Relaxed structures from a DFT study of H2O adsorbed on Al-terminated γ-TiAl(110)

They can include metastable forms and reference structures, such as a clean host or a free molecule. Learned potentials proposed many of the starting structures, and made any amorphous part.

A slab (Al48H2OTi36), relaxed in rev-vdW-DF2 with the first 48 atoms held:
87
Lattice="12.1905 0 0 -4.0635 11.2331 0 0 0 25" pbc="T T F"
Al 0 1.404 6
Al 4.064 1.404 6
Al 8.127 1.404 6
Al 0 4.212 6
Al 4.064 4.212 6
Al 8.127 4.212 6
Al 0 7.021 6
Al 4.064 7.021 6
Al 8.127 7.021 6
Al 0 9.829 6
Al 4.064 9.829 6
Al 8.127 9.829 6
Ti 2.032 0 7.404
Ti 6.095 0 7.404
Ti 10.159 0 7.404
Ti 2.032 2.808 7.404
Ti 6.095 2.808 7.404
Ti 10.159 2.808 7.404
Ti -2.032 5.617 7.404
Ti 2.032 5.617 7.404
Ti 6.095 5.617 7.404
Ti -2.032 8.425 7.404
Ti 2.032 8.425 7.404
Ti 6.095 8.425 7.404
Al 0 1.404 8.808
Al 4.064 1.404 8.808
Al 8.127 1.404 8.808
Al 0 4.212 8.808
Al 4.064 4.212 8.808
Al 8.127 4.212 8.808
Al 0 7.021 8.808
Al 4.064 7.021 8.808
Al 8.127 7.021 8.808
Al 0 9.829 8.808
Al 4.064 9.829 8.808
Al 8.127 9.829 8.808
Ti 2.032 0 10.212
Ti 6.095 0 10.212
Ti 10.159 0 10.212
Ti 2.032 2.808 10.212
Ti 6.095 2.808 10.212
Ti 10.159 2.808 10.212
Ti -2.032 5.617 10.212
Ti 2.032 5.617 10.212
Ti 6.095 5.617 10.212
Ti -2.032 8.425 10.212
Ti 2.032 8.425 10.212
Ti 6.095 8.425 10.212
Al 0 1.407 11.637
Al 4.065 1.409 11.636
Al 8.126 1.401 11.631
Al -0.005 4.212 11.64
Al 4.069 4.212 11.641
Al 8.129 4.213 11.636
Al -0.001 7.017 11.637
Al 4.065 7.016 11.636
Al 8.127 7.025 11.632
Al 0 9.827 11.633
Al 4.061 9.827 11.632
Al 8.128 9.833 11.634
Ti 2.04 0.003 13.048
Ti -2.025 8.428 13.046
Ti 2.034 8.418 13.045
Ti 6.086 8.431 13.039
Ti 2.021 11.229 13.037
Ti 6.096 11.231 13.044
Ti 2.034 2.812 13.055
Ti 6.115 2.812 13.061
Ti 10.144 2.806 13.054
Ti 2.036 5.61 13.054
Ti 6.115 5.615 13.062
Ti 10.143 5.62 13.055
Al 8.112 1.379 14.345
Al 8.115 7.049 14.346
Al 0.001 1.406 14.367
Al 4.071 1.408 14.367
Al -0.012 4.212 14.372
Al 4.079 4.213 14.376
Al 0.002 7.016 14.367
Al 4.069 7.018 14.367
Al 0.004 9.827 14.366
Al 4.057 9.825 14.359
Al 8.127 9.835 14.36
Al 8.101 4.213 14.469
H 9.316 3.449 16.509
O 8.691 4.207 16.459
H 9.256 5.008 16.543

A slab (Al48H2OTi36), relaxed in rev-vdW-DF2 with the first 48 atoms held:
87
Lattice="12.1905 0 0 -4.0635 11.2331 0 0 0 25" pbc="T T F"
Al 0 1.404 6
Al 4.064 1.404 6
Al 8.127 1.404 6
Al 0 4.212 6
Al 4.064 4.212 6
Al 8.127 4.212 6
Al 0 7.021 6
Al 4.064 7.021 6
Al 8.127 7.021 6
Al 0 9.829 6
Al 4.064 9.829 6
Al 8.127 9.829 6
Ti 2.032 0 7.404
Ti 6.095 0 7.404
Ti 10.159 0 7.404
Ti 2.032 2.808 7.404
Ti 6.095 2.808 7.404
Ti 10.159 2.808 7.404
Ti -2.032 5.617 7.404
Ti 2.032 5.617 7.404
Ti 6.095 5.617 7.404
Ti -2.032 8.425 7.404
Ti 2.032 8.425 7.404
Ti 6.095 8.425 7.404
Al 0 1.404 8.808
Al 4.064 1.404 8.808
Al 8.127 1.404 8.808
Al 0 4.212 8.808
Al 4.064 4.212 8.808
Al 8.127 4.212 8.808
Al 0 7.021 8.808
Al 4.064 7.021 8.808
Al 8.127 7.021 8.808
Al 0 9.829 8.808
Al 4.064 9.829 8.808
Al 8.127 9.829 8.808
Ti 2.032 0 10.212
Ti 6.095 0 10.212
Ti 10.159 0 10.212
Ti 2.032 2.808 10.212
Ti 6.095 2.808 10.212
Ti 10.159 2.808 10.212
Ti -2.032 5.617 10.212
Ti 2.032 5.617 10.212
Ti 6.095 5.617 10.212
Ti -2.032 8.425 10.212
Ti 2.032 8.425 10.212
Ti 6.095 8.425 10.212
Al -0.003 1.402 11.632
Al 4.065 1.408 11.634
Al 8.127 1.403 11.633
Al -0.001 4.21 11.631
Al 4.063 4.215 11.638
Al 8.129 4.217 11.636
Al 0.002 7.021 11.636
Al 4.059 7.02 11.64
Al 8.133 7.021 11.641
Al 0 9.834 11.632
Al 4.062 9.825 11.637
Al 8.129 9.824 11.635
Ti 2.022 0.006 13.039
Ti 6.102 0.004 13.046
Ti 2.032 2.807 13.044
Ti 6.103 2.812 13.048
Ti 10.149 2.804 13.037
Ti 6.097 11.226 13.045
Ti -2.012 5.62 13.061
Ti 2.017 5.614 13.054
Ti 6.098 5.62 13.055
Ti -2.012 8.423 13.062
Ti 2.017 8.429 13.055
Ti 6.099 8.418 13.054
Al -0.015 4.187 14.346
Al -0.012 9.857 14.346
Al -0.007 1.401 14.359
Al 4.063 1.41 14.36
Al 8.131 1.402 14.366
Al 4.064 4.214 14.367
Al 8.135 4.216 14.367
Al 4.051 7.02 14.372
Al 8.142 7.021 14.376
Al 4.066 9.824 14.367
Al 8.132 9.826 14.367
Al -0.026 7.021 14.469
H 1.202 6.266 16.503
O 0.567 7.017 16.458
H 1.122 7.824 16.545
